Relaxed structures from a DFT study of B on Si's site at the C core of the basal 90° Shockley partial in SiC (P63mc)

They can include metastable forms and reference structures, such as a clean host or a free molecule. Learned potentials proposed many of the starting structures, and made any amorphous part.

The defect in the dipole's cell (BC448Si447, charge -1), relaxed in r2SCAN:
896
Lattice="19.5527 -20.1928 -1.5565 17.7566 20.1928 1.5522 0 0 12.3107" pbc="T T T"
C 8.889 -5.517 -0.062
C 17.58 -17.965 -0.013
Si 19.372 -17.343 -0.008
C 19.455 -15.449 -0.01
Si 15.939 -14.795 -0.011
Si 21.245 -14.825 -0.01
C 15.969 -12.905 -0.011
C 21.283 -12.921 -0.013
Si 14.205 -12.273 -0.012
Si 19.512 -12.288 -0.012
Si 24.854 -12.312 -0.019
C 14.203 -10.401 -0.013
C 19.52 -10.395 -0.012
C 24.865 -10.398 -0.014
Si 12.426 -9.786 -0.014
Si 17.741 -9.764 -0.011
Si 23.084 -9.756 -0.012
Si 28.433 -9.763 -0.015
C 12.409 -7.915 -0.02
C 17.719 -7.872 -0.011
C 23.075 -7.845 -0.01
C 28.443 -7.832 -0.009
Si 8.883 -7.348 -0.034
Si 14.166 -7.279 -0.014
Si 19.487 -7.24 -0.01
Si 24.857 -7.199 -0.008
Si 30.236 -7.206 -0.017
C 14.126 -5.406 -0.011
C 19.434 -5.35 -0.009
C 24.828 -5.286 -0.003
C 30.262 -5.289 -0.02
Si 10.615 -4.851 -0.025
Si 5.42 -4.803 -0.02
Si 15.866 -4.747 -0.008
Si 21.198 -4.706 -0.009
Si 32.084 -4.69 -0.011
Si 26.618 -4.619 0.031
C 10.53 -3.022 -0.025
C 5.498 -2.923 -0.017
C 15.764 -2.857 -0.002
C 21.082 -2.811 -0.012
C 32.165 -2.784 -0.016
Si 13.969 -2.256 -0.002
Si 3.806 -2.236 0.012
Si 19.26 -2.198 -0.007
Si 24.639 -2.116 0.012
Si 30.377 -2.108 -0.028
C 13.774 -0.367 0.024
C 19.052 -0.312 -0.004
C 36.013 -0.303 -0.005
C 26.563 -2.684 0.092
C 4.057 -0.343 0.073
Si 5.941 0.24 0.127
Si 11.968 0.217 0.064
Si 27.169 0.537 0.371
Si 9.385 0.146 1.173
C 8.132 -2.991 1.273
Si 8.045 -4.831 1.436
Si 25.077 0.534 1.404
C 8.963 2.078 1.41
C 20.232 -17.98 1.534
C 22.12 -15.466 1.53
C 16.806 -15.432 1.527
Si 23.922 -14.853 1.523
Si 18.585 -14.808 1.528
C 13.325 -12.883 1.528
C 18.623 -12.912 1.527
C 23.953 -12.939 1.522
Si 16.856 -12.28 1.527
Si 22.179 -12.296 1.526
C 11.548 -10.411 1.525
C 16.859 -10.398 1.526
C 22.19 -10.394 1.527
C 27.54 -10.409 1.523
Si 9.772 -9.804 1.524
Si 15.082 -9.774 1.526
Si 20.407 -9.762 1.528
Si 25.761 -9.756 1.525
C 9.764 -7.944 1.511
C 15.061 -7.892 1.524
C 20.39 -7.862 1.529
C 25.762 -7.832 1.529
Si 11.523 -7.313 1.52
Si 16.82 -7.255 1.527
Si 22.166 -7.226 1.529
Si 27.549 -7.189 1.535
C 11.5 -5.455 1.519
C 6.268 -5.447 1.514
C 16.769 -5.37 1.53
C 22.117 -5.33 1.531
C 27.557 -5.268 1.547
Si 13.229 -4.782 1.523
Si 18.521 -4.725 1.53
Si 23.89 -4.676 1.533
Si 29.386 -4.656 1.533
C 2.895 -2.869 1.541
C 13.141 -2.897 1.528
C 18.407 -2.832 1.532
C 23.773 -2.781 1.535
C 29.456 -2.759 1.534
Si 6.427 -2.361 1.5
Si 11.347 -2.318 1.49
Si 16.599 -2.217 1.538
Si 21.934 -2.175 1.532
Si 33.121 -2.174 1.528
C 21.69 -0.293 1.53
C 33.362 -0.281 1.501
Si 19.889 0.328 1.539
Si 35.165 0.336 1.525
Si 29.927 0.394 1.524
C 14.379 2.177 1.549
C 19.723 2.221 1.541
Si 10.742 2.74 1.513
Si 5.185 2.794 1.545
Si 16.149 2.819 1.545
Si 21.466 2.865 1.539
Si 31.858 2.894 1.544
C 5.249 4.697 1.537
C 10.685 4.653 1.531
C 16.066 4.712 1.542
C 21.395 4.749 1.545
C 31.921 4.779 1.543
Si 7.058 5.303 1.509
Si 12.465 5.31 1.539
Si 17.836 5.355 1.542
Si 28.425 5.459 1.548
C 7.077 7.229 1.527
C 12.443 7.224 1.541
C 17.798 7.251 1.543
C 23.118 7.283 1.547
C 28.425 7.322 1.542
Si 10.654 7.851 1.538
Si 16.012 7.869 1.543
Si 21.342 7.89 1.544
Si 26.65 7.918 1.548
C 10.658 9.772 1.542
C 16.008 9.764 1.544
C 21.331 9.767 1.543
C 26.644 9.776 1.538
Si 14.23 10.401 1.544
Si 19.561 10.398 1.544
Si 24.868 10.387 1.54
C 24.867 12.25 1.535
C 14.253 12.309 1.547
C 19.576 12.288 1.545
Si 16.044 12.93 1.547
Si 21.354 12.904 1.543
C 16.099 14.824 1.55
C 21.396 14.783 1.544
Si 17.898 15.451 1.55
Si 27.661 -2.093 1.608
C 11.144 -0.426 1.589
C 1.347 -0.316 1.552
C 16.386 -0.331 1.556
Si 3.158 0.301 1.569
Si 14.559 0.282 1.579
C 3.354 2.195 1.552
C 30.083 2.288 1.558
C 24.91 2.386 1.551
Si 26.661 2.991 1.602
C 26.664 4.846 1.574
Si 23.146 5.405 1.551
C 18.01 17.347 1.556
Si 16.262 17.994 1.553
C 28.156 -0.239 1.737
C 6.746 -0.517 1.759
C 8.273 -0.525 2.48
Si 8.805 -2.366 2.862
Si 8.882 -7.328 3.041
C 8.877 -5.472 3.013
Si 10.614 -4.823 3.044
Si 24.68 -2.12 3.044
C 24.408 -0.237 3.001
C 30.821 -0.249 3.015
Si 22.551 0.36 3.049
Si 7.945 2.707 2.968
C 7.954 4.638 3.026
C 17.575 -17.964 3.067
Si 19.369 -17.342 3.07
C 19.452 -15.448 3.068
Si 15.949 -14.781 3.067
Si 21.242 -14.823 3.067
C 15.976 -12.897 3.067
C 21.282 -12.92 3.065
Si 14.207 -12.275 3.068
Si 19.511 -12.288 3.066
Si 24.856 -12.314 3.059
C 14.205 -10.403 3.066
C 19.519 -10.395 3.067
C 24.867 -10.399 3.064
Si 12.429 -9.79 3.062
Si 17.74 -9.766 3.066
Si 23.084 -9.757 3.066
Si 28.433 -9.762 3.065
C 12.415 -7.923 3.055
C 17.718 -7.874 3.067
C 23.076 -7.845 3.068
C 28.442 -7.831 3.074
Si 14.168 -7.28 3.06
Si 19.486 -7.241 3.068
Si 24.858 -7.2 3.068
Si 30.236 -7.207 3.076
C 14.127 -5.405 3.059
C 19.432 -5.352 3.069
C 24.831 -5.289 3.069
C 30.264 -5.289 3.084
Si 5.422 -4.81 3.059
Si 15.866 -4.745 3.067
Si 21.196 -4.708 3.069
Si 32.091 -4.697 3.075
Si 26.621 -4.621 3.076
C 5.517 -2.935 3.06
C 10.574 -2.934 3.053
C 15.758 -2.852 3.072
C 21.076 -2.816 3.07
C 32.185 -2.802 3.079
C 26.571 -2.688 3.079
Si 3.804 -2.248 3.075
Si 13.958 -2.25 3.073
Si 19.257 -2.199 3.072
Si 30.415 -2.112 3.07
C 13.691 -0.367 3.136
C 3.975 -0.349 3.111
C 19.042 -0.315 3.071
C 36.003 -0.302 3.076
Si 5.771 0.236 3.146
Si 0.508 0.32 3.094
Si 17.24 0.31 3.083
Si 32.565 0.36 3.053
C 6.068 2.13 3.069
C 11.658 2.116 3.085
C 17.068 2.204 3.081
C 22.353 2.247 3.081
C 32.711 2.255 3.077
C 27.526 2.376 3.149
Si 2.49 2.829 3.094
Si 13.446 2.777 3.088
Si 18.821 2.843 3.078
Si 24.069 2.93 3.101
Si 34.486 2.871 3.077
Si 29.276 2.999 3.093
C 13.375 4.679 3.08
C 18.74 4.73 3.08
C 24.029 4.801 3.101
C 29.299 4.851 3.083
Si 9.758 5.273 3.064
Si 15.154 5.333 3.082
Si 20.499 5.374 3.082
Si 25.782 5.446 3.107
Si 31.07 5.437 3.082
C 9.758 7.206 3.075
C 15.121 7.238 3.082
C 20.463 7.263 3.082
C 25.769 7.311 3.091
Si 7.978 7.86 3.07
Si 13.332 7.858 3.081
Si 18.683 7.879 3.082
Si 23.994 7.906 3.086
Si 29.309 7.921 3.082
C 13.332 9.766 3.083
C 18.673 9.766 3.082
C 23.984 9.77 3.08
Si 11.554 10.418 3.081
Si 16.9 10.4 3.083
Si 22.214 10.396 3.081
C 11.57 12.343 3.085
C 16.922 12.298 3.085
C 22.222 12.274 3.08
Si 18.704 12.92 3.084
Si 23.998 12.881 3.072
Si 13.369 12.951 3.084
C 18.758 14.809 3.087
C 13.414 14.851 3.086
Si 20.548 15.43 3.084
Si 15.227 15.467 3.088
C 15.332 17.366 3.089
Si 18.92 17.979 3.096
Si 11.806 0.213 3.179
Si 27.875 0.564 3.444
Si 8.34 0.204 4.29
C 8.065 -3.006 4.487
Si 29.97 0.54 4.473
C 8.796 2.079 4.505
C 20.232 -17.979 4.608
C 22.12 -15.464 4.605
C 16.804 -15.434 4.606
Si 23.921 -14.852 4.598
Si 18.584 -14.81 4.607
C 13.322 -12.889 4.607
C 18.622 -12.913 4.606
C 23.953 -12.938 4.598
Si 16.856 -12.28 4.607
Si 22.179 -12.296 4.603
C 11.549 -10.409 4.602
C 16.858 -10.397 4.606
C 22.19 -10.394 4.605
C 27.539 -10.411 4.6
Si 9.771 -9.803 4.597
Si 15.082 -9.772 4.604
Si 20.408 -9.761 4.605
Si 25.761 -9.755 4.603
C 9.763 -7.942 4.582
C 15.059 -7.89 4.602
C 20.391 -7.859 4.606
C 25.761 -7.83 4.608
Si 11.525 -7.318 4.587
Si 16.819 -7.254 4.605
Si 22.168 -7.223 4.607
Si 27.545 -7.179 4.613
C 6.26 -5.46 4.596
C 11.505 -5.457 4.579
C 16.768 -5.37 4.606
C 22.123 -5.325 4.608
C 27.535 -5.244 4.626
Si 8.025 -4.862 4.551
Si 13.242 -4.796 4.6
Si 18.52 -4.726 4.608
Si 23.901 -4.669 4.606
Si 29.34 -4.605 4.609
C 2.902 -2.864 4.62
C 13.177 -2.917 4.609
C 18.405 -2.833 4.61
C 23.807 -2.766 4.599
C 29.338 -2.631 4.606
Si 11.407 -2.364 4.618
Si 6.386 -2.3 4.604
Si 16.6 -2.218 4.612
Si 21.945 -2.173 4.602
Si 33.132 -2.175 4.61
C 1.363 -0.317 4.642
C 16.4 -0.331 4.621
C 21.69 -0.293 4.579
C 33.363 -0.282 4.607
Si 14.587 0.283 4.636
Si 19.887 0.327 4.601
Si 35.163 0.337 4.618
Si 25.117 0.387 4.6
C 3.369 2.188 4.636
C 14.395 2.179 4.621
C 19.718 2.22 4.616
C 24.957 2.285 4.632
C 30.141 2.39 4.622
Si 10.68 2.678 4.598
Si 5.206 2.778 4.629
Si 16.157 2.822 4.62
Si 21.46 2.865 4.617
Si 31.892 2.937 4.618
C 10.654 4.618 4.61
C 5.256 4.687 4.617
C 16.07 4.713 4.619
C 21.392 4.751 4.621
C 26.662 4.833 4.649
C 31.94 4.809 4.619
Si 7.065 5.289 4.588
Si 12.45 5.292 4.616
Si 17.838 5.356 4.62
Si 23.139 5.417 4.627
Si 28.425 5.448 4.631
C 7.08 7.221 4.605
C 12.435 7.215 4.618
C 17.799 7.251 4.62
C 23.114 7.291 4.624
C 28.425 7.316 4.623
Si 10.652 7.852 4.614
Si 16.013 7.87 4.62
Si 21.34 7.892 4.622
Si 26.651 7.917 4.626
C 10.658 9.772 4.619
C 16.008 9.765 4.621
C 21.329 9.768 4.62
C 26.643 9.774 4.616
Si 14.231 10.404 4.621
Si 19.559 10.399 4.621
Si 24.869 10.389 4.616
C 14.253 12.311 4.623
C 19.575 12.288 4.622
C 24.868 12.257 4.611
Si 16.044 12.931 4.624
Si 21.352 12.903 4.62
C 16.099 14.825 4.626
C 21.396 14.782 4.621
Si 17.898 15.452 4.627
C 18.009 17.35 4.633
Si 16.259 17.994 4.631
Si 27.379 -2.064 4.674
C 6.593 -0.403 4.691
Si 3.186 0.295 4.668
Si 26.668 2.973 4.676
C 11.02 -0.534 4.835
C 26.893 -0.233 4.799
C 9.48 -0.556 5.517
Si 8.974 -2.389 5.971
C 17.58 -17.965 6.142
Si 19.372 -17.343 6.147
C 19.455 -15.449 6.146
Si 15.939 -14.795 6.145
Si 21.245 -14.825 6.145
C 15.969 -12.904 6.144
C 21.283 -12.921 6.143
Si 14.205 -12.273 6.144
Si 19.512 -12.288 6.144
Si 24.854 -12.312 6.136
C 14.203 -10.401 6.142
C 19.52 -10.395 6.144
C 24.865 -10.399 6.142
Si 12.427 -9.787 6.141
Si 17.74 -9.764 6.144
Si 23.084 -9.756 6.143
Si 28.433 -9.762 6.14
C 12.409 -7.916 6.135
C 17.718 -7.872 6.144
C 23.075 -7.845 6.146
C 28.443 -7.832 6.147
Si 8.883 -7.347 6.12
Si 14.167 -7.28 6.142
Si 19.487 -7.24 6.145
Si 24.857 -7.199 6.147
Si 30.236 -7.207 6.139
C 8.889 -5.502 6.093
C 14.127 -5.405 6.144
C 19.433 -5.35 6.146
C 30.262 -5.289 6.135
Si 10.643 -4.885 6.134
Si 5.417 -4.809 6.135
Si 15.869 -4.747 6.147
Si 21.197 -4.706 6.146
Si 32.084 -4.69 6.144
C 10.654 -3.056 6.142
C 5.5 -2.925 6.139
C 21.081 -2.811 6.143
C 32.166 -2.784 6.139
Si 19.258 -2.198 6.149
Si 30.377 -2.108 6.127
C 24.231 -0.261 6.103
C 30.643 -0.216 6.08
Si 22.486 0.351 6.129
Si 32.499 0.371 6.125
C 11.687 2.12 6.142
Si 7.955 2.717 6.092
C 7.958 4.643 6.127
Si 9.759 5.278 6.145
Si 7.978 7.859 6.147
C 24.828 -5.286 6.152
Si 26.618 -4.619 6.186
C 15.769 -2.857 6.154
C 26.563 -2.684 6.247
Si 13.981 -2.255 6.155
Si 3.802 -2.239 6.168
Si 24.639 -2.116 6.167
C 13.781 -0.367 6.18
C 4.058 -0.345 6.228
C 19.052 -0.313 6.152
C 36.014 -0.304 6.151
Si 11.985 0.225 6.225
Si 0.504 0.321 6.169
Si 17.234 0.309 6.165
C 6.1 2.139 6.185
C 17.065 2.203 6.162
C 22.344 2.246 6.151
C 32.699 2.256 6.156
C 27.514 2.353 6.227
Si 2.488 2.832 6.169
Si 13.461 2.791 6.152
Si 18.821 2.84 6.158
Si 24.064 2.934 6.155
Si 29.268 2.947 6.176
Si 34.482 2.868 6.159
C 13.381 4.687 6.155
C 18.739 4.728 6.159
C 24.027 4.803 6.159
C 29.293 4.82 6.169
Si 15.158 5.337 6.156
Si 20.499 5.373 6.16
Si 25.781 5.444 6.181
Si 31.063 5.426 6.16
C 9.759 7.209 6.152
C 15.124 7.24 6.158
C 20.463 7.262 6.161
C 25.769 7.31 6.167
Si 13.334 7.857 6.156
Si 18.683 7.879 6.16
Si 23.994 7.906 6.163
Si 29.309 7.923 6.159
C 13.334 9.765 6.158
C 18.673 9.766 6.16
C 23.984 9.771 6.157
Si 11.556 10.413 6.159
Si 16.9 10.399 6.161
Si 22.213 10.393 6.159
C 11.576 12.332 6.163
C 16.921 12.298 6.162
C 22.219 12.271 6.158
Si 13.371 12.948 6.164
Si 18.704 12.92 6.162
Si 23.994 12.871 6.152
C 13.42 14.848 6.168
C 18.759 14.81 6.164
Si 20.549 15.432 6.163
Si 15.23 15.466 6.167
C 15.339 17.364 6.17
Si 18.924 17.979 6.175
Si 5.939 0.239 6.282
Si 27.168 0.537 6.527
Si 9.402 0.194 7.363
C 8.081 -3.026 7.533
Si 8.034 -4.872 7.618
Si 25.077 0.534 7.559
C 8.967 2.091 7.571
C 20.232 -17.98 7.689
C 22.12 -15.466 7.685
C 16.806 -15.432 7.683
Si 23.922 -14.853 7.678
Si 18.585 -14.808 7.683
C 13.325 -12.882 7.683
C 18.622 -12.912 7.682
C 23.953 -12.939 7.677
Si 16.856 -12.28 7.682
Si 22.179 -12.296 7.681
C 11.548 -10.409 7.681
C 16.858 -10.397 7.682
C 22.19 -10.394 7.682
C 27.54 -10.409 7.678
Si 9.771 -9.802 7.68
Si 15.082 -9.774 7.682
Si 20.407 -9.762 7.683
Si 25.761 -9.756 7.681
C 9.762 -7.94 7.668
C 15.06 -7.892 7.68
C 20.39 -7.861 7.684
C 25.762 -7.832 7.685
Si 11.527 -7.321 7.681
Si 16.82 -7.255 7.683
Si 22.165 -7.226 7.684
Si 27.549 -7.189 7.69
C 6.26 -5.455 7.672
C 11.508 -5.464 7.682
C 16.769 -5.37 7.686
C 22.117 -5.33 7.686
C 27.557 -5.268 7.702
Si 13.237 -4.785 7.683
Si 18.521 -4.725 7.686
Si 23.89 -4.676 7.689
Si 29.386 -4.656 7.688
C 2.903 -2.87 7.703
C 13.165 -2.896 7.694
C 18.407 -2.833 7.689
C 23.773 -2.781 7.691
C 29.455 -2.759 7.689
Si 6.386 -2.359 7.689
Si 11.39 -2.313 7.681
Si 16.6 -2.217 7.697
Si 21.934 -2.175 7.687
Si 33.122 -2.174 7.683
C 11.155 -0.423 7.746
C 1.348 -0.317 7.708
C 16.387 -0.332 7.713
C 21.69 -0.293 7.685
C 33.362 -0.281 7.656
Si 3.159 0.299 7.726
Si 14.561 0.281 7.739
Si 19.889 0.328 7.695
Si 35.165 0.336 7.68
Si 29.927 0.394 7.68
C 3.355 2.193 7.708
C 14.379 2.176 7.705
C 19.723 2.22 7.696
C 30.083 2.288 7.714
C 24.91 2.386 7.707
Si 10.75 2.75 7.673
Si 5.186 2.793 7.702
Si 16.149 2.819 7.7
Si 21.466 2.865 7.695
Si 31.858 2.894 7.699
C 5.249 4.696 7.692
C 10.687 4.657 7.687
C 16.066 4.712 7.697
C 21.395 4.75 7.7
C 26.664 4.846 7.729
C 31.92 4.78 7.698
Si 7.059 5.301 7.667
Si 12.467 5.312 7.695
Si 17.836 5.355 7.698
Si 23.146 5.405 7.706
Si 28.425 5.459 7.703
C 7.078 7.227 7.684
C 12.443 7.225 7.696
C 17.798 7.251 7.698
C 23.118 7.283 7.702
C 28.425 7.323 7.698
Si 10.654 7.851 7.694
Si 16.012 7.869 7.698
Si 21.342 7.889 7.7
Si 26.65 7.919 7.703
C 10.658 9.772 7.697
C 16.008 9.765 7.699
C 21.33 9.766 7.698
C 26.644 9.778 7.693
Si 14.23 10.401 7.699
Si 19.56 10.398 7.699
Si 24.868 10.387 7.695
C 14.254 12.309 7.702
C 19.575 12.288 7.7
C 24.866 12.252 7.69
Si 16.044 12.93 7.702
Si 21.352 12.902 7.698
C 16.1 14.824 7.705
C 21.394 14.782 7.699
Si 17.9 15.45 7.706
C 18.014 17.347 7.712
Si 16.264 17.994 7.709
Si 27.661 -2.093 7.763
Si 26.661 2.992 7.758
C 6.75 -0.522 7.915
C 28.156 -0.239 7.893
C 8.28 -0.531 8.636
Si 8.811 -2.365 9.105
Si 7.947 2.7 9.136
C 17.575 -17.964 9.222
Si 19.369 -17.342 9.225
C 19.452 -15.448 9.223
Si 15.949 -14.781 9.223
Si 21.242 -14.823 9.222
C 15.976 -12.897 9.222
C 21.282 -12.92 9.22
Si 14.207 -12.275 9.223
Si 19.511 -12.288 9.222
Si 24.856 -12.314 9.214
C 14.205 -10.404 9.221
C 19.519 -10.395 9.222
C 24.867 -10.399 9.219
Si 12.429 -9.791 9.22
Si 17.74 -9.766 9.222
Si 23.084 -9.757 9.221
Si 28.433 -9.762 9.22
C 12.415 -7.924 9.216
C 17.718 -7.874 9.222
C 23.076 -7.845 9.223
C 28.443 -7.831 9.229
Si 8.882 -7.328 9.205
Si 14.168 -7.28 9.218
Si 19.486 -7.241 9.223
Si 24.858 -7.2 9.224
Si 30.236 -7.207 9.231
C 8.877 -5.472 9.182
C 14.128 -5.405 9.219
C 19.432 -5.352 9.225
C 24.831 -5.289 9.224
C 30.264 -5.289 9.24
Si 5.425 -4.811 9.227
Si 10.616 -4.826 9.204
Si 15.866 -4.745 9.226
Si 21.196 -4.708 9.225
Si 32.091 -4.697 9.23
Si 26.621 -4.621 9.231
C 5.528 -2.937 9.247
C 10.579 -2.939 9.204
C 15.76 -2.853 9.234
C 21.076 -2.816 9.225
C 32.185 -2.802 9.234
C 26.571 -2.688 9.234
Si 13.96 -2.25 9.246
Si 3.811 -2.249 9.246
Si 19.257 -2.199 9.229
Si 24.68 -2.12 9.199
Si 30.415 -2.112 9.226
C 19.042 -0.315 9.227
C 36.003 -0.302 9.231
C 24.408 -0.237 9.156
C 30.821 -0.249 9.17
Si 0.509 0.32 9.25
Si 17.24 0.31 9.24
Si 22.55 0.36 9.204
Si 32.565 0.36 9.208
C 6.07 2.13 9.225
C 11.659 2.114 9.243
C 17.068 2.204 9.237
C 22.353 2.247 9.236
C 32.711 2.255 9.232
Si 2.49 2.829 9.249
Si 13.447 2.776 9.245
Si 18.821 2.843 9.234
Si 34.486 2.871 9.232
Si 29.276 2.999 9.248
C 7.956 4.633 9.185
C 13.375 4.679 9.236
C 18.74 4.73 9.236
C 29.299 4.851 9.238
Si 9.758 5.273 9.222
Si 15.154 5.333 9.237
Si 20.499 5.374 9.238
Si 31.07 5.437 9.237
C 9.758 7.206 9.231
C 15.122 7.238 9.237
C 20.463 7.263 9.238
C 25.769 7.311 9.246
Si 7.978 7.86 9.226
Si 13.332 7.858 9.237
Si 18.683 7.879 9.237
Si 23.994 7.906 9.241
Si 29.309 7.921 9.237
C 13.333 9.767 9.239
C 18.673 9.766 9.238
C 23.984 9.771 9.235
Si 11.554 10.418 9.237
Si 16.9 10.4 9.238
Si 22.213 10.393 9.237
C 11.57 12.343 9.241
C 16.922 12.298 9.24
C 22.219 12.272 9.236
Si 18.705 12.92 9.24
Si 23.994 12.873 9.23
Si 13.369 12.951 9.24
C 18.76 14.809 9.243
C 13.414 14.851 9.241
Si 20.55 15.43 9.243
Si 15.227 15.467 9.243
C 15.333 17.366 9.244
C 13.693 -0.367 9.295
C 3.978 -0.35 9.267
Si 5.775 0.235 9.308
C 27.526 2.376 9.304
Si 24.069 2.93 9.256
C 24.029 4.801 9.256
Si 25.782 5.446 9.262
Si 18.924 17.979 9.254
Si 11.804 0.206 9.352
Si 27.875 0.564 9.599
Si 8.35 0.172 10.475
Si 29.97 0.54 10.628
C 9.765 -7.946 10.739
Si 11.522 -7.313 10.746
C 11.5 -5.453 10.74
Si 8.042 -4.824 10.735
C 21.69 -0.293 10.735
C 8.802 2.061 10.668
Si 7.066 5.288 10.745
C 20.231 -17.978 10.763
C 22.119 -15.464 10.759
C 16.804 -15.434 10.762
Si 23.921 -14.851 10.753
Si 18.584 -14.81 10.763
C 13.322 -12.89 10.762
C 18.622 -12.913 10.761
C 23.953 -12.938 10.753
Si 16.856 -12.28 10.762
Si 22.179 -12.296 10.758
C 11.549 -10.411 10.758
C 16.858 -10.397 10.761
C 22.19 -10.394 10.76
C 27.539 -10.41 10.755
Si 9.772 -9.805 10.754
Si 15.082 -9.772 10.76
Si 20.408 -9.761 10.761
Si 25.761 -9.755 10.758
C 15.06 -7.89 10.758
C 20.392 -7.86 10.762
C 25.761 -7.83 10.763
Si 16.82 -7.254 10.761
Si 22.168 -7.223 10.762
Si 27.545 -7.179 10.768
C 6.272 -5.452 10.756
C 16.768 -5.371 10.763
C 22.124 -5.325 10.763
C 27.535 -5.244 10.781
Si 13.235 -4.793 10.759
Si 18.521 -4.726 10.764
Si 23.901 -4.669 10.762
Si 29.34 -4.605 10.765
C 8.139 -2.966 10.755
C 2.899 -2.864 10.779
C 13.157 -2.918 10.772
C 18.406 -2.833 10.767
C 23.807 -2.766 10.754
C 29.338 -2.631 10.761
Si 11.366 -2.372 10.799
Si 6.44 -2.3 10.797
Si 16.601 -2.217 10.772
Si 21.946 -2.173 10.757
Si 33.132 -2.175 10.765
Si 27.379 -2.064 10.829
C 6.591 -0.399 10.847
C 1.363 -0.317 10.797
C 16.4 -0.331 10.778
C 33.362 -0.282 10.763
Si 3.187 0.296 10.824
Si 14.585 0.284 10.795
Si 19.887 0.327 10.756
Si 35.162 0.337 10.773
Si 25.117 0.387 10.755
C 3.369 2.189 10.791
C 14.395 2.179 10.778
C 19.718 2.22 10.771
C 24.957 2.285 10.788
C 30.141 2.39 10.777
Si 10.679 2.673 10.757
Si 5.206 2.778 10.785
Si 16.156 2.822 10.776
Si 21.46 2.865 10.772
Si 31.892 2.937 10.773
Si 26.668 2.973 10.831
C 10.654 4.616 10.766
C 5.256 4.687 10.772
C 16.071 4.713 10.775
C 21.392 4.751 10.776
C 26.662 4.833 10.804
C 31.94 4.809 10.774
Si 12.449 5.291 10.772
Si 17.838 5.356 10.775
Si 23.139 5.417 10.782
Si 28.425 5.448 10.787
C 7.08 7.22 10.76
C 12.435 7.214 10.773
C 17.799 7.252 10.776
C 23.114 7.291 10.779
C 28.425 7.316 10.778
Si 10.652 7.851 10.77
Si 16.013 7.869 10.775
Si 21.34 7.893 10.777
Si 26.651 7.917 10.782
C 10.658 9.772 10.774
C 16.008 9.765 10.776
C 21.329 9.768 10.776
C 26.643 9.774 10.771
Si 14.231 10.404 10.776
Si 19.56 10.399 10.777
Si 24.869 10.389 10.773
C 14.253 12.311 10.779
C 19.575 12.288 10.778
C 24.868 12.257 10.768
Si 16.044 12.931 10.779
Si 21.353 12.903 10.777
C 16.099 14.825 10.781
C 21.398 14.782 10.779
Si 17.899 15.452 10.783
C 18.009 17.35 10.789
Si 16.259 17.994 10.786
C 11.001 -0.544 10.989
C 26.893 -0.233 10.954
C 9.439 -0.663 11.691
B 9.024 -2.402 12.087
C 30.643 -0.216 12.235
Si 7.956 2.711 12.249
C 24.231 -0.261 12.259
Si 0.504 0.322 12.323
Si 17.235 0.31 12.32
Si 22.487 0.351 12.284
Si 32.499 0.371 12.28
C 6.098 2.142 12.34
C 11.687 2.117 12.296
C 17.066 2.203 12.317
C 22.344 2.246 12.307
C 32.699 2.256 12.311
Si 2.488 2.832 12.323
Si 13.458 2.788 12.308
Si 18.821 2.84 12.314
Si 24.064 2.934 12.31
Si 29.268 2.947 12.331
Si 34.482 2.867 12.314
C 7.958 4.641 12.281
C 13.38 4.686 12.311
C 18.74 4.729 12.315
C 24.027 4.802 12.314
C 29.293 4.819 12.324
Si 9.758 5.276 12.301
Si 15.157 5.336 12.312
Si 20.499 5.373 12.316
Si 25.781 5.444 12.336
Si 31.063 5.426 12.315
C 9.759 7.209 12.308
C 15.123 7.239 12.313
C 20.463 7.262 12.316
C 25.769 7.309 12.323
Si 7.978 7.86 12.302
Si 13.333 7.857 12.311
Si 18.683 7.879 12.315
Si 23.994 7.905 12.318
Si 29.309 7.922 12.315
C 13.334 9.764 12.314
C 18.673 9.766 12.316
C 23.984 9.77 12.312
Si 11.556 10.413 12.314
Si 16.9 10.399 12.316
Si 22.215 10.395 12.314
C 11.576 12.332 12.318
C 16.921 12.298 12.318
C 22.223 12.274 12.314
Si 13.371 12.948 12.32
Si 18.705 12.921 12.318
Si 24 12.879 12.31
C 13.42 14.848 12.323
C 18.759 14.81 12.32
Si 20.549 15.433 12.32
Si 15.229 15.466 12.322
C 15.338 17.364 12.325
Si 18.923 17.98 12.331
C 27.514 2.353 12.383
